Relaxed point defects in TiO2 (Pbcn)

Each is one defect in a periodic cell, named by the atoms that it adds and removes. Nearby atoms may have rearranged, and its site needn't be the most stable one. Unless it was free, the lattice is the bulk crystal's, which may come from another functional.

One interstitial Ti atom (O64Ti33), loosely relaxed in HSE06:
97
Lattice="9.0906 -5.5134 0 9.0906 5.5134 0 0 -5.5134 9.7876" pbc="T T T"
O 5.777 -3.412 0.407
O 10.316 -3.396 0.405
O 14.683 -0.651 0.395
O 1.048 -0.639 0.399
O 5.583 -0.638 0.383
O 10.129 -0.644 0.421
O 5.776 2.123 0.426
O 10.337 2.122 0.401
Ti 9.091 -4.554 1.23
Ti 2.27 -1.784 1.224
Ti 6.829 -1.781 1.207
Ti 11.365 -1.781 1.222
Ti 15.897 -1.781 1.235
Ti 4.548 0.961 1.211
Ti 9.1 0.971 1.198
Ti 13.628 0.972 1.241
O 7.863 -3.391 2.02
O 12.413 -3.397 2.039
O 8.046 -0.652 2.048
O 3.5 -0.642 2.046
O 12.601 -0.644 2.022
O 7.863 2.099 2.038
O 12.393 2.12 2.043
O 17.146 -0.64 2.059
O 5.568 -4.861 2.839
O 1.227 -2.083 2.841
O 5.762 -2.091 2.823
O 10.333 -2.091 2.839
O 14.885 -2.12 2.835
O 5.586 0.641 2.824
O 10.113 0.66 2.836
O 10.117 -4.842 2.85
Ti 11.382 -3.709 3.633
Ti 6.78 -3.635 3.594
Ti 13.629 -0.98 3.638
Ti 6.828 1.764 3.628
Ti 11.302 1.83 3.635
Ti 9.064 -6.46 3.673
Ti 4.512 -0.954 3.67
Ti 9.081 -0.962 3.665
O 12.517 0.637 4.431
O 12.592 -4.873 4.48
O 8.043 -4.841 4.533
O 3.319 -2.118 4.505
O 7.849 -2.098 4.489
O 12.413 -2.106 4.485
O 16.97 -2.12 4.468
O 8.058 0.642 4.492
O 5.54 -6.155 5.237
O 14.848 -3.478 5.245
O 10.169 -6.17 5.287
O 1.228 -3.411 5.29
O 5.768 -3.422 5.312
O 10.375 -3.376 5.253
O 5.575 -0.666 5.276
O 10.123 -0.662 5.291
Ti 6.821 -7.501 6.115
Ti 11.382 -7.336 6.144
Ti 6.817 -4.934 6.12
Ti 4.31 -4.613 6.067
Ti 13.631 -4.571 6.109
Ti 6.819 -1.758 6.116
Ti 11.346 -1.826 6.087
Ti 9.102 0.943 6.122
Ti 9.328 -4.617 6.16
O 12.604 -6.176 6.94
O 7.873 -3.42 6.919
O 12.413 -3.409 6.941
O 12.566 -0.656 6.94
O 8.103 -6.154 6.989
O 16.971 -3.478 6.987
O 3.267 -3.376 6.979
O 8.064 -0.666 6.955
O 10.315 -7.617 7.743
O 1.049 -4.871 7.747
O 14.671 -4.871 7.737
O 5.591 -4.834 7.703
O 5.789 -2.094 7.74
O 10.322 -2.115 7.725
O 5.76 -7.634 7.763
O 10.211 -4.873 7.801
Ti 4.57 -6.469 8.56
Ti 9.102 -6.492 8.595
Ti 13.646 -6.472 8.564
Ti 2.258 -3.707 8.599
Ti 11.424 -3.684 8.589
Ti 15.903 -3.748 8.6
Ti 6.857 -3.635 8.628
Ti 9.122 -0.955 8.56
O 7.844 -7.632 9.394
O 12.395 -7.605 9.391
O 8.071 -4.863 9.391
O 12.616 -4.852 9.393
O 17.145 -4.871 9.405
O 3.52 -4.843 9.381
O 7.878 -2.088 9.408
O 12.411 -2.081 9.389

One interstitial O atom (O65Ti32), loosely relaxed in r2SCAN:
97
Lattice="9.0906 -5.5134 0 9.0906 5.5134 0 0 -5.5134 9.7876" pbc="T T T"
O 5.755 -3.427 0.397
O 10.324 -3.426 0.401
O 1.036 -0.665 0.417
O 5.592 -0.674 0.407
O 10.136 -0.664 0.385
O 14.66 -0.665 0.389
O 5.764 2.086 0.417
O 10.321 2.102 0.398
Ti 9.098 -4.583 1.212
Ti 2.289 -1.813 1.244
Ti 11.341 -1.83 1.229
Ti 15.895 -1.803 1.213
Ti 13.605 0.931 1.196
Ti 9.085 0.952 1.193
Ti 6.824 -1.821 1.256
Ti 4.542 0.907 1.27
O 7.831 -3.457 2.03
O 8.08 -0.66 2.012
O 12.577 -0.677 2.048
O 7.86 2.107 2.03
O 12.409 -3.436 2.062
O 3.516 -0.676 2.074
O 17.125 -0.663 2.058
O 12.404 2.093 2.057
O 10.344 -2.121 2.843
O 14.856 -2.133 2.84
O 10.157 0.641 2.828
O 14.64 0.561 2.81
O 10.114 -4.883 2.852
O 5.783 -2.186 2.86
O 1.232 -2.132 2.852
O 5.614 0.602 2.874
Ti 6.791 -3.866 3.614
Ti 9.18 -0.832 3.644
Ti 9.088 -6.489 3.668
Ti 11.344 -3.73 3.674
Ti 4.592 -0.977 3.727
Ti 13.602 -0.993 3.661
Ti 6.829 1.842 3.658
Ti 11.394 1.83 3.699
O 7.48 -1.243 4.447
O 8.033 -4.942 4.517
O 12.586 -4.878 4.492
O 8.129 -2.544 4.497
O 3.309 -2.132 4.508
O 12.389 -2.133 4.513
O 16.921 -2.073 4.503
O 12.595 0.627 4.496
O 8.17 0.877 4.482
O 5.568 -6.172 5.287
O 10.123 -6.183 5.301
O 10.349 -3.464 5.325
O 1.27 -3.414 5.322
O 5.796 -3.424 5.264
O 14.868 -3.409 5.298
O 10.116 -0.669 5.304
O 5.439 -0.669 5.398
Ti 6.798 -7.326 6.13
Ti 11.351 -7.33 6.138
Ti 4.558 -4.574 6.108
Ti 9.095 -4.604 6.13
Ti 13.643 -4.584 6.098
Ti 11.372 -1.83 6.144
Ti 6.863 -1.902 6.185
Ti 9.095 0.967 6.16
O 8.043 -6.184 6.959
O 12.536 -6.162 6.991
O 3.334 -3.42 6.959
O 7.845 -3.434 6.988
O 12.392 -3.41 6.964
O 16.943 -3.409 6.963
O 8.059 -0.66 6.959
O 12.588 -0.662 6.953
O 10.313 -7.66 7.748
O 5.766 -7.635 7.749
O 5.582 -4.882 7.739
O 10.114 -4.889 7.749
O 5.779 -2.117 7.741
O 1.057 -4.886 7.764
O 14.657 -4.871 7.752
O 10.309 -2.13 7.751
Ti 11.348 -3.723 8.549
Ti 4.538 -6.483 8.583
Ti 9.081 -6.513 8.573
Ti 13.602 -6.48 8.557
Ti 2.303 -3.737 8.574
Ti 6.787 -3.748 8.609
Ti 15.884 -3.733 8.579
Ti 9.085 -0.964 8.584
O 7.851 -7.651 9.406
O 12.407 -7.654 9.393
O 3.511 -4.894 9.417
O 8.041 -4.892 9.392
O 12.572 -4.892 9.395
O 17.133 -4.891 9.395
O 7.848 -2.128 9.397
O 12.401 -2.126 9.404

One interstitial O atom (O65Ti32, charge +2), loosely relaxed in r2SCAN:
97
Lattice="9.0906 -5.5134 0 9.0906 5.5134 0 0 -5.5134 9.7876" pbc="T T T"
O 5.768 -3.393 0.407
O 10.319 -3.399 0.393
O 5.609 -0.655 0.412
O 1.03 -0.643 0.384
O 10.132 -0.622 0.385
O 14.648 -0.626 0.386
O 10.31 2.145 0.368
O 5.738 2.135 0.457
Ti 9.1 -4.575 1.199
Ti 2.275 -1.784 1.21
Ti 11.368 -1.776 1.188
Ti 15.879 -1.766 1.224
Ti 4.588 0.892 1.204
Ti 9.07 1.012 1.17
Ti 13.605 0.975 1.191
Ti 6.877 -1.829 1.256
O 7.852 -3.421 2.046
O 12.439 -3.393 1.996
O 12.585 -0.643 2.042
O 7.861 2.119 2.05
O 3.52 -0.658 2.073
O 8.086 -0.648 2.061
O 17.13 -0.643 2.055
O 12.422 2.139 2.053
O 5.57 -4.898 2.816
O 10.136 -4.875 2.824
O 1.24 -2.099 2.83
O 10.377 -2.109 2.839
O 10.187 0.701 2.784
O 5.874 -2.113 2.927
O 14.868 -2.112 2.857
O 5.592 0.625 2.86
Ti 11.447 -3.726 3.501
Ti 6.772 -3.8 3.614
Ti 9.293 -0.739 3.566
Ti 9.092 -6.486 3.654
Ti 13.621 -0.968 3.661
Ti 4.575 -0.946 3.674
Ti 6.836 1.797 3.657
Ti 11.434 1.881 3.706
O 8.021 -4.908 4.497
O 12.578 -4.855 4.488
O 8.143 -2.253 4.494
O 3.316 -2.099 4.509
O 12.409 -2.124 4.496
O 16.95 -2.135 4.499
O 8.068 0.616 4.478
O 12.617 0.665 4.496
O 10.311 -3.442 5.214
O 10.215 -0.582 5.246
O 5.583 -6.162 5.291
O 10.09 -6.165 5.311
O 1.225 -3.392 5.285
O 5.809 -3.385 5.276
O 14.865 -3.419 5.283
O 5.585 -0.664 5.311
O 9.059 -2.738 5.512
Ti 6.765 -7.376 6.084
Ti 11.328 -7.316 6.136
Ti 13.611 -4.565 6.111
Ti 4.566 -4.538 6.125
Ti 11.451 -1.721 6.136
Ti 9.087 0.95 6.121
Ti 8.913 -4.72 6.182
Ti 6.677 -1.829 6.286
O 12.56 -6.136 6.939
O 3.307 -3.406 6.944
O 12.367 -3.385 6.903
O 8.041 -0.69 6.927
O 8.004 -6.195 6.974
O 16.938 -3.429 6.95
O 12.613 -0.618 6.957
O 7.664 -3.489 7.057
O 5.765 -7.645 7.735
O 10.304 -7.637 7.741
O 1.032 -4.883 7.728
O 10.077 -4.855 7.729
O 14.651 -4.863 7.726
O 10.323 -2.106 7.703
O 5.542 -4.885 7.767
O 5.694 -2.106 7.789
Ti 11.306 -3.672 8.516
Ti 4.575 -6.488 8.594
Ti 9.097 -6.506 8.602
Ti 13.543 -6.397 8.595
Ti 2.273 -3.748 8.565
Ti 15.891 -3.729 8.564
Ti 9.057 -0.968 8.561
Ti 6.765 -3.766 8.652
O 7.862 -7.651 9.408
O 12.379 -7.624 9.37
O 3.497 -4.887 9.412
O 8.026 -4.908 9.42
O 17.128 -4.891 9.382
O 12.556 -4.848 9.38
O 7.833 -2.125 9.402
O 12.398 -2.112 9.382

One interstitial O atom (O65Ti32, charge +1, atomic moments summing to 0.9 μB), loosely relaxed in r2SCAN:
97
Lattice="9.0906 -5.5134 0 9.0906 5.5134 0 0 -5.5134 9.7876" pbc="T T T"
O 5.768 -3.405 0.392
O 10.323 -3.402 0.414
O 5.605 -0.652 0.401
O 1.03 -0.648 0.394
O 10.122 -0.632 0.398
O 14.654 -0.635 0.396
O 5.768 2.129 0.419
O 10.305 2.118 0.387
Ti 9.089 -4.574 1.217
Ti 2.258 -1.805 1.234
Ti 11.362 -1.76 1.191
Ti 15.889 -1.774 1.228
Ti 4.623 0.896 1.191
Ti 9.071 0.966 1.235
Ti 13.616 0.972 1.211
Ti 6.86 -1.831 1.257
O 12.477 -3.374 1.973
O 7.855 -3.402 2.058
O 8.072 -0.657 2.056
O 3.486 -0.633 2.057
O 12.582 -0.634 2.052
O 17.133 -0.636 2.052
O 7.851 2.12 2.052
O 12.381 2.113 2.054
O 5.568 -4.859 2.842
O 10.142 -4.863 2.844
O 1.215 -2.113 2.845
O 5.735 -2.127 2.812
O 10.358 -2.136 2.847
O 5.602 0.633 2.838
O 10.122 0.633 2.846
O 14.861 -2.094 2.852
Ti 11.512 -3.739 3.467
Ti 9.084 -6.47 3.673
Ti 6.783 -3.701 3.665
Ti 4.523 -0.974 3.67
Ti 9.124 -0.977 3.697
Ti 13.628 -0.943 3.667
Ti 6.831 1.796 3.663
Ti 11.352 1.791 3.681
O 7.697 -2.008 4.426
O 8.029 -4.861 4.5
O 12.617 -4.862 4.464
O 3.292 -2.107 4.505
O 12.382 -2.114 4.493
O 16.93 -2.108 4.496
O 8.059 0.658 4.497
O 12.594 0.654 4.513
O 5.567 -6.159 5.304
O 10.07 -6.219 5.312
O 10.562 -3.748 5.331
O 1.224 -3.401 5.295
O 5.758 -3.391 5.288
O 14.856 -3.405 5.286
O 9.502 -2.894 5.25
O 5.545 -0.64 5.303
O 10.179 -0.583 5.294
Ti 6.765 -7.359 6.093
Ti 11.341 -7.327 6.135
Ti 13.629 -4.57 6.117
Ti 4.55 -4.519 6.133
Ti 6.774 -1.789 6.142
Ti 9.084 0.965 6.122
Ti 8.942 -4.685 6.201
Ti 11.465 -1.711 6.16
O 12.559 -6.135 6.941
O 12.397 -3.372 6.934
O 16.931 -3.407 6.949
O 8.052 -0.665 6.93
O 8.002 -6.17 6.971
O 3.295 -3.397 6.957
O 7.761 -3.429 6.985
O 12.604 -0.604 6.972
O 5.759 -7.628 7.737
O 1.031 -4.868 7.748
O 14.662 -4.864 7.728
O 5.735 -2.098 7.746
O 10.325 -2.108 7.694
O 10.297 -7.626 7.755
O 5.564 -4.868 7.754
O 10.086 -4.867 7.757
Ti 4.57 -6.479 8.609
Ti 9.085 -6.483 8.597
Ti 13.607 -6.449 8.561
Ti 2.263 -3.728 8.587
Ti 6.798 -3.719 8.592
Ti 11.331 -3.697 8.561
Ti 15.902 -3.717 8.568
Ti 9.078 -0.966 8.559
O 7.851 -7.638 9.399
O 12.38 -7.61 9.377
O 3.509 -4.873 9.396
O 8.027 -4.872 9.415
O 12.571 -4.85 9.385
O 17.135 -4.873 9.387
O 7.841 -2.1 9.392
O 12.391 -2.105 9.392

One interstitial O atom (O65Ti32, charge +2), relaxed in HSE06:
97
Lattice="9.0906 -5.5134 0 9.0906 5.5134 0 0 -5.5134 9.7876" pbc="T T T"
O 5.771 -3.404 0.404
O 10.324 -3.41 0.388
O 1.025 -0.654 0.386
O 5.605 -0.663 0.414
O 10.13 -0.633 0.38
O 14.644 -0.632 0.388
O 10.312 2.135 0.369
O 5.742 2.124 0.46
Ti 9.104 -4.568 1.196
Ti 2.273 -1.777 1.21
Ti 11.373 -1.766 1.186
Ti 15.879 -1.755 1.226
Ti 4.591 0.897 1.203
Ti 9.069 1.02 1.169
Ti 13.606 0.989 1.188
Ti 6.884 -1.824 1.258
O 7.847 -3.429 2.041
O 12.43 -3.408 2.002
O 12.592 -0.651 2.04
O 3.526 -0.67 2.072
O 8.091 -0.657 2.062
O 17.133 -0.653 2.056
O 7.858 2.107 2.052
O 12.417 2.129 2.054
O 5.57 -4.888 2.821
O 10.133 -4.867 2.819
O 1.242 -2.09 2.832
O 10.388 -2.094 2.827
O 10.184 0.705 2.789
O 5.881 -2.107 2.926
O 14.869 -2.106 2.855
O 5.591 0.63 2.861
Ti 11.446 -3.73 3.496
Ti 6.773 -3.808 3.61
Ti 9.311 -0.736 3.559
Ti 9.09 -6.498 3.657
Ti 4.578 -0.955 3.67
Ti 13.622 -0.983 3.659
Ti 6.841 1.786 3.661
Ti 11.447 1.879 3.715
O 8.021 -4.908 4.501
O 12.581 -4.845 4.486
O 8.192 -2.275 4.497
O 3.313 -2.091 4.506
O 12.405 -2.111 4.499
O 16.943 -2.13 4.499
O 8.072 0.627 4.481
O 12.624 0.677 4.496
O 10.263 -3.428 5.192
O 10.21 -0.586 5.247
O 5.577 -6.173 5.294
O 10.089 -6.174 5.308
O 1.232 -3.396 5.286
O 5.817 -3.39 5.28
O 14.867 -3.425 5.286
O 5.577 -0.67 5.311
O 9.06 -2.746 5.499
Ti 6.755 -7.373 6.078
Ti 11.323 -7.304 6.134
Ti 13.604 -4.553 6.112
Ti 4.568 -4.524 6.128
Ti 11.452 -1.709 6.142
Ti 9.09 0.962 6.121
Ti 8.895 -4.72 6.192
Ti 6.663 -1.821 6.298
O 12.561 -6.14 6.939
O 3.307 -3.414 6.944
O 12.356 -3.391 6.899
O 8.04 -0.698 6.934
O 8.008 -6.197 6.97
O 16.936 -3.438 6.95
O 12.614 -0.624 6.952
O 7.659 -3.497 7.068
O 5.769 -7.636 7.735
O 10.308 -7.627 7.739
O 1.03 -4.877 7.728
O 10.072 -4.844 7.728
O 14.645 -4.85 7.725
O 10.329 -2.099 7.709
O 5.534 -4.883 7.769
O 5.696 -2.09 7.787
Ti 11.298 -3.676 8.514
Ti 4.58 -6.5 8.6
Ti 9.101 -6.519 8.602
Ti 13.535 -6.395 8.6
Ti 2.275 -3.76 8.562
Ti 6.766 -3.779 8.647
Ti 15.894 -3.739 8.562
Ti 9.05 -0.979 8.561
O 7.86 -7.641 9.408
O 12.378 -7.616 9.368
O 3.501 -4.88 9.411
O 8.03 -4.902 9.425
O 17.133 -4.883 9.379
O 12.562 -4.839 9.38
O 7.826 -2.117 9.406
O 12.394 -2.102 9.384

One interstitial O atom (O65Ti32, charge +1, atomic moments summing to 0.9 μB), loosely relaxed in HSE06:
97
Lattice="9.0906 -5.5134 0 9.0906 5.5134 0 0 -5.5134 9.7876" pbc="T T T"
O 5.767 -3.407 0.397
O 10.322 -3.396 0.411
O 1.028 -0.636 0.404
O 5.6 -0.648 0.394
O 10.112 -0.627 0.4
O 14.644 -0.63 0.388
O 5.765 2.135 0.417
O 10.306 2.126 0.376
Ti 9.112 -4.563 1.23
Ti 2.278 -1.781 1.223
Ti 15.874 -1.756 1.232
Ti 11.356 -1.741 1.191
Ti 4.653 0.902 1.18
Ti 9.072 1.011 1.21
Ti 13.625 0.984 1.207
Ti 6.855 -1.831 1.269
O 7.85 -3.403 2.05
O 12.469 -3.381 1.966
O 3.502 -0.654 2.056
O 8.06 -0.655 2.051
O 12.572 -0.639 2.058
O 17.123 -0.638 2.051
O 7.843 2.128 2.055
O 12.387 2.112 2.052
O 5.564 -4.859 2.847
O 10.153 -4.875 2.823
O 1.219 -2.115 2.833
O 5.779 -2.111 2.835
O 14.837 -2.082 2.847
O 5.603 0.645 2.823
O 10.118 0.655 2.826
O 10.345 -2.137 2.863
Ti 11.528 -3.728 3.444
Ti 9.081 -6.513 3.656
Ti 6.802 -3.724 3.66
Ti 4.531 -0.978 3.685
Ti 13.61 -0.954 3.675
Ti 9.108 -0.939 3.656
Ti 6.829 1.787 3.664
Ti 11.364 1.781 3.664
O 12.646 -4.864 4.439
O 8.031 -4.867 4.5
O 3.297 -2.107 4.498
O 7.845 -2.073 4.483
O 12.332 -2.121 4.51
O 16.904 -2.115 4.489
O 8.04 0.659 4.492
O 12.591 0.653 4.513
O 10.464 -3.998 5.222
O 10.029 -6.324 5.311
O 5.553 -6.168 5.303
O 1.234 -3.418 5.289
O 5.769 -3.389 5.271
O 14.842 -3.406 5.288
O 5.569 -0.649 5.294
O 10.156 -0.541 5.27
O 9.772 -2.951 5.601
Ti 6.728 -7.382 6.084
Ti 11.334 -7.341 6.127
Ti 13.584 -4.551 6.123
Ti 4.561 -4.499 6.133
Ti 6.806 -1.778 6.118
Ti 9.096 0.981 6.119
Ti 8.899 -4.756 6.212
Ti 11.417 -1.606 6.164
O 12.559 -6.129 6.925
O 12.335 -3.366 6.892
O 8.057 -0.666 6.939
O 7.984 -6.197 6.987
O 3.301 -3.389 6.958
O 7.726 -3.443 6.976
O 16.915 -3.416 6.951
O 12.612 -0.572 6.976
O 5.745 -7.625 7.736
O 1.032 -4.84 7.738
O 10.074 -4.849 7.736
O 14.637 -4.843 7.724
O 5.743 -2.075 7.739
O 10.299 -7.615 7.756
O 5.56 -4.852 7.75
O 10.361 -2.034 7.754
Ti 13.614 -6.454 8.54
Ti 11.34 -3.698 8.544
Ti 4.571 -6.476 8.602
Ti 9.082 -6.506 8.612
Ti 2.274 -3.727 8.591
Ti 6.809 -3.707 8.571
Ti 15.905 -3.732 8.563
Ti 9.065 -0.949 8.58
O 7.843 -7.636 9.398
O 12.37 -7.589 9.382
O 3.507 -4.861 9.4
O 8.03 -4.86 9.412
O 17.136 -4.86 9.389
O 12.565 -4.828 9.382
O 7.837 -2.088 9.398
O 12.401 -2.096 9.393

One interstitial O atom (O65Ti32), loosely relaxed in HSE06:
97
Lattice="9.0906 -5.5134 0 9.0906 5.5134 0 0 -5.5134 9.7876" pbc="T T T"
O 5.761 -3.439 0.395
O 10.328 -3.433 0.405
O 1.033 -0.672 0.414
O 5.588 -0.685 0.41
O 10.133 -0.669 0.386
O 14.657 -0.672 0.393
O 5.771 2.08 0.413
O 10.322 2.091 0.397
Ti 9.097 -4.574 1.214
Ti 2.287 -1.802 1.243
Ti 11.342 -1.819 1.229
Ti 15.895 -1.796 1.212
Ti 13.604 0.942 1.198
Ti 9.079 0.964 1.192
Ti 6.825 -1.814 1.259
Ti 4.542 0.922 1.268
O 7.828 -3.466 2.032
O 8.078 -0.663 2.014
O 7.856 2.101 2.033
O 12.408 -3.441 2.061
O 3.516 -0.679 2.069
O 12.582 -0.683 2.052
O 17.129 -0.672 2.057
O 12.399 2.087 2.057
O 5.547 -4.944 2.816
O 10.349 -2.111 2.84
O 14.86 -2.126 2.843
O 10.148 0.642 2.832
O 10.114 -4.878 2.853
O 5.791 -2.172 2.863
O 1.234 -2.126 2.852
O 5.603 0.613 2.872
Ti 6.791 -3.877 3.617
Ti 9.191 -0.828 3.641
Ti 9.085 -6.498 3.671
Ti 11.344 -3.739 3.673
Ti 4.592 -0.983 3.726
Ti 13.604 -1.003 3.664
Ti 6.828 1.832 3.661
Ti 11.396 1.82 3.701
O 8.039 -4.937 4.511
O 12.586 -4.869 4.494
O 8.107 -2.525 4.494
O 3.303 -2.128 4.504
O 12.385 -2.123 4.514
O 16.918 -2.072 4.502
O 7.505 -1.247 4.458
O 12.599 0.637 4.498
O 8.162 0.882 4.489
O 5.566 -6.179 5.292
O 10.121 -6.188 5.305
O 10.344 -3.466 5.319
O 1.27 -3.418 5.321
O 5.795 -3.434 5.268
O 14.869 -3.416 5.301
O 10.115 -0.67 5.299
O 5.437 -0.667 5.388
Ti 6.799 -7.315 6.129
Ti 11.351 -7.324 6.133
Ti 4.557 -4.566 6.114
Ti 9.1 -4.591 6.13
Ti 13.647 -4.58 6.095
Ti 11.373 -1.823 6.146
Ti 6.862 -1.893 6.19
Ti 9.093 0.978 6.159
O 8.046 -6.189 6.957
O 12.542 -6.176 6.992
O 3.33 -3.43 6.959
O 7.838 -3.435 6.984
O 12.384 -3.419 6.962
O 16.943 -3.416 6.961
O 8.062 -0.672 6.962
O 12.592 -0.674 6.953
O 10.314 -7.651 7.744
O 5.772 -7.632 7.749
O 5.578 -4.88 7.741
O 10.111 -4.88 7.745
O 5.78 -2.108 7.737
O 10.316 -2.125 7.749
O 1.052 -4.881 7.763
O 14.658 -4.867 7.751
Ti 11.352 -3.734 8.548
Ti 4.543 -6.499 8.586
Ti 9.081 -6.523 8.574
Ti 13.601 -6.49 8.561
Ti 6.789 -3.756 8.605
Ti 2.299 -3.748 8.574
Ti 15.886 -3.744 8.577
Ti 9.088 -0.977 8.583
O 7.848 -7.644 9.405
O 12.401 -7.645 9.39
O 3.515 -4.889 9.411
O 8.045 -4.884 9.392
O 12.579 -4.885 9.397
O 17.14 -4.886 9.392
O 7.844 -2.12 9.396
O 12.397 -2.122 9.403

One interstitial O atom (O65Ti32, charge -1, atomic moments summing to 0.9 μB), loosely relaxed in HSE06:
97
Lattice="9.0906 -5.5134 0 9.0906 5.5134 0 0 -5.5134 9.7876" pbc="T T T"
O 5.814 -3.423 0.372
O 10.36 -3.42 0.4
O 1.077 -0.662 0.4
O 10.157 -0.662 0.395
O 14.687 -0.662 0.392
O 5.622 -0.648 0.373
O 5.809 2.086 0.425
O 10.356 2.088 0.39
Ti 6.889 -1.768 1.161
Ti 11.369 -1.817 1.214
Ti 15.916 -1.797 1.234
Ti 9.111 0.978 1.227
Ti 13.665 0.966 1.209
Ti 9.082 -4.529 1.257
Ti 2.313 -1.795 1.265
Ti 4.588 0.917 1.278
O 8.108 -0.652 2.042
O 12.612 -0.672 2.031
O 17.159 -0.646 2.045
O 7.874 -3.415 2.054
O 12.435 -3.436 2.057
O 3.576 -0.705 2.085
O 7.872 2.093 2.067
O 12.433 2.096 2.08
O 5.886 -2.059 2.714
O 5.613 -4.903 2.801
O 10.182 -4.87 2.83
O 1.205 -2.117 2.798
O 10.346 -2.11 2.842
O 14.879 -2.123 2.851
O 5.617 0.617 2.878
O 10.136 0.652 2.854
Ti 13.626 -0.98 3.645
Ti 9.068 -6.447 3.683
Ti 11.411 -3.757 3.681
Ti 6.696 -3.653 3.71
Ti 9.116 -0.976 3.668
Ti 6.832 1.773 3.678
Ti 11.342 1.795 3.684
Ti 4.597 -1.144 3.771
O 8.122 -4.85 4.444
O 12.638 -4.89 4.506
O 5.002 -3.076 4.547
O 7.855 -2.082 4.505
O 12.425 -2.133 4.493
O 16.947 -2.092 4.5
O 3.058 -1.973 4.458
O 8.068 0.649 4.51
O 12.509 0.568 4.488
O 5.581 -6.152 5.266
O 10.085 -6.144 5.325
O 1.219 -3.418 5.311
O 10.355 -3.41 5.289
O 14.885 -3.407 5.297
O 5.62 -0.655 5.332
O 10.134 -0.671 5.299
O 6.344 -3.674 5.699
Ti 4.58 -4.484 6.024
Ti 6.816 -7.284 6.118
Ti 11.333 -7.272 6.138
Ti 9.084 -4.524 6.081
Ti 13.656 -4.542 6.107
Ti 11.399 -1.775 6.115
Ti 9.105 0.96 6.135
Ti 6.902 -1.77 6.178
O 12.611 -6.171 6.946
O 8.034 -6.137 6.95
O 3.35 -3.403 6.913
O 12.43 -3.402 6.938
O 16.96 -3.406 6.928
O 12.631 -0.621 6.92
O 8.09 -0.645 6.979
O 8.057 -3.342 7.12
O 5.797 -7.612 7.727
O 1.075 -4.858 7.746
O 10.172 -4.871 7.738
O 14.7 -4.866 7.732
O 10.391 -2.081 7.748
O 10.325 -7.628 7.752
O 5.577 -4.842 7.768
O 5.818 -2.098 7.759
Ti 4.557 -6.46 8.547
Ti 9.126 -6.448 8.545
Ti 13.649 -6.477 8.562
Ti 2.312 -3.74 8.573
Ti 6.828 -3.741 8.581
Ti 11.384 -3.718 8.555
Ti 15.94 -3.735 8.552
Ti 9.146 -0.983 8.624
O 7.906 -7.633 9.343
O 12.422 -7.624 9.379
O 3.524 -4.868 9.415
O 8.071 -4.877 9.42
O 12.628 -4.86 9.384
O 17.18 -4.862 9.39
O 7.881 -2.092 9.442
O 12.437 -2.097 9.397

One interstitial O atom (O65Ti32, charge -2), loosely relaxed in HSE06:
97
Lattice="9.0906 -5.5134 0 9.0906 5.5134 0 0 -5.5134 9.7876" pbc="T T T"
O 5.804 -3.422 0.372
O 10.356 -3.43 0.378
O 1.031 -0.692 0.354
O 5.622 -0.657 0.372
O 10.158 -0.669 0.386
O 14.658 -0.652 0.402
O 5.78 2.086 0.448
O 10.336 2.089 0.377
Ti 9.102 -4.569 1.2
Ti 11.38 -1.853 1.212
Ti 2.275 -1.76 1.211
Ti 6.883 -1.785 1.171
Ti 9.118 0.979 1.246
Ti 13.64 0.982 1.209
Ti 15.879 -1.763 1.285
Ti 4.524 0.878 1.314
O 7.888 -3.432 2.022
O 8.104 -0.655 2.039
O 17.152 -0.662 2.03
O 12.419 -3.431 2.055
O 3.567 -0.702 2.071
O 12.597 -0.665 2.051
O 7.86 2.096 2.076
O 12.426 2.09 2.065
O 5.857 -2.086 2.723
O 10.223 -4.897 2.776
O 1.221 -2.132 2.785
O 10.34 -2.119 2.836
O 10.15 0.648 2.849
O 5.595 -4.846 2.851
O 14.854 -2.1 2.885
O 5.61 0.618 2.881
Ti 9.104 -6.485 3.684
Ti 11.33 -3.766 3.728
Ti 6.771 -3.656 3.717
Ti 9.141 -0.956 3.664
Ti 13.605 -0.936 3.668
Ti 6.832 1.771 3.681
Ti 11.37 1.818 3.699
Ti 4.651 -1.13 3.822
O 8.211 -4.893 4.283
O 12.614 -4.883 4.514
O 7.879 -2.084 4.476
O 12.405 -2.102 4.493
O 16.942 -2.102 4.502
O 3.114 -2.026 4.455
O 8.074 0.658 4.486
O 12.641 0.698 4.512
O 5.292 -2.815 4.872
O 10.08 -6.162 5.313
O 5.573 -6.147 5.298
O 1.226 -3.42 5.303
O 10.278 -3.432 5.278
O 14.873 -3.371 5.296
O 10.153 -0.661 5.282
O 5.647 -0.533 5.335
O 6.793 -3.997 5.723
Ti 6.805 -7.315 6.117
Ti 11.31 -7.288 6.114
Ti 13.67 -4.562 6.084
Ti 8.829 -4.481 6.069
Ti 4.764 -4.417 6.053
Ti 6.803 -2.011 6.099
Ti 11.421 -1.777 6.132
Ti 9.077 0.928 6.146
O 12.594 -6.174 6.945
O 8.028 -6.112 6.932
O 3.366 -3.419 6.923
O 12.406 -3.408 6.926
O 16.953 -3.395 6.925
O 8.052 -0.629 6.921
O 12.633 -0.632 6.928
O 8.125 -3.133 7.274
O 5.79 -7.607 7.725
O 10.323 -7.626 7.742
O 1.051 -4.876 7.723
O 14.676 -4.855 7.75
O 10.104 -4.848 7.723
O 5.756 -2.136 7.713
O 10.418 -2.079 7.749
O 5.584 -4.823 7.781
Ti 2.324 -3.76 8.513
Ti 11.345 -3.735 8.512
Ti 9.019 -1.073 8.481
Ti 4.542 -6.462 8.552
Ti 13.625 -6.462 8.551
Ti 9.139 -6.435 8.553
Ti 15.93 -3.737 8.557
Ti 6.813 -3.701 8.683
O 7.894 -7.622 9.336
O 12.417 -7.623 9.376
O 3.509 -4.875 9.408
O 8.059 -4.873 9.434
O 12.603 -4.861 9.383
O 17.153 -4.881 9.359
O 12.437 -2.103 9.394
O 7.807 -2.082 9.485
